Relaxed structures from a DFT study of the reaction SiH2Cl2* → SiHCl2* + H* on Si-terminated C54-TiSi2(111) precovered with 8.8 Br per nm²

They can include metastable forms and reference structures, such as a clean host or a free molecule. Learned potentials proposed many of the starting structures, and made any amorphous part.

A slab (Br12Si48Ti24), relaxed in rev-vdW-DF2 with the first 30 atoms held:
84
Lattice="11.8869 0 0 -3.2621 11.4608 0 0 0 25" pbc="T T F"
Si 0.07 2.651 6
Si 6.014 2.651 6
Si 2.945 6.471 6
Si 8.889 6.471 6
Si -0.123 10.292 6
Si 5.82 10.292 6
Si 3.042 1.896 6.934
Si 8.986 1.896 6.934
Si -0.026 5.716 6.934
Si 5.917 5.716 6.934
Si 2.849 9.536 6.934
Si 8.792 9.536 6.934
Ti 5.072 0.384 7.256
Ti 11.016 0.384 7.256
Ti 2.004 4.204 7.256
Ti 7.947 4.204 7.256
Ti -1.065 8.024 7.256
Ti 4.879 8.024 7.256
Ti -0.968 3.448 8.19
Ti 4.975 3.448 8.19
Ti 1.907 7.269 8.19
Ti 7.85 7.269 8.19
Ti -1.162 11.089 8.19
Ti 4.782 11.089 8.19
Si 1.062 1.936 8.512
Si 7.005 1.936 8.512
Si 3.937 5.757 8.512
Si 9.88 5.757 8.512
Si 0.868 9.577 8.512
Si 6.812 9.577 8.512
Si 3.938 1.232 9.431
Si 9.865 1.227 9.446
Si 6.857 5.049 9.395
Si 0.931 5.075 9.385
Si -2.15 8.802 9.435
Si 3.823 8.879 9.427
Si 2.889 3.523 9.681
Si 8.835 3.534 9.691
Si -0.191 7.304 9.713
Si 5.787 7.288 9.71
Si 2.654 11.161 9.701
Si 8.584 11.166 9.678
Si 5.984 2.736 10.543
Si 0.104 2.778 10.505
Si 3.018 6.608 10.5
Si 5.73 10.34 10.62
Si -0.093 10.315 10.716
Si 8.814 6.476 10.761
Ti 7.695 8.767 10.948
Ti -0.984 4.991 11.024
Ti 2.012 1.138 11.125
Ti 4.939 5.015 11.074
Ti 1.851 8.777 11.095
Ti 7.936 1.196 11.189
Si -2.248 10.229 11.761
Si 1.088 6.567 11.937
Si 3.683 10.337 11.926
Si 3.982 2.799 11.979
Ti 1.874 4.183 12.009
Ti 7.856 4.2 11.972
Ti 4.77 8.013 11.962
Ti 10.811 0.221 12.082
Ti 4.896 0.409 12.065
Si 9.91 2.746 12.057
Ti -1.231 7.837 12.05
Si 6.822 6.513 12.198
Si 0.287 2.318 12.842
Si 3.3 6.122 12.966
Si 6.078 2.697 13.135
Si 7.346 9.111 13.427
Br 8.722 0.409 13.607
Br 2.814 0.652 13.624
Br -0.455 5.629 13.605
Si 8.64 7.135 13.626
Si 1.612 8.923 13.636
Br 8.982 3.691 14.26
Br -0.641 8.936 14.441
Br 2.754 4.189 14.543
Br 5.358 8.555 14.527
Br 2.392 10.954 14.628
Br 8.342 10.865 14.729
Br 5.911 2.78 15.449
Br 2.237 7.587 15.467
Br 8.611 6.776 15.904
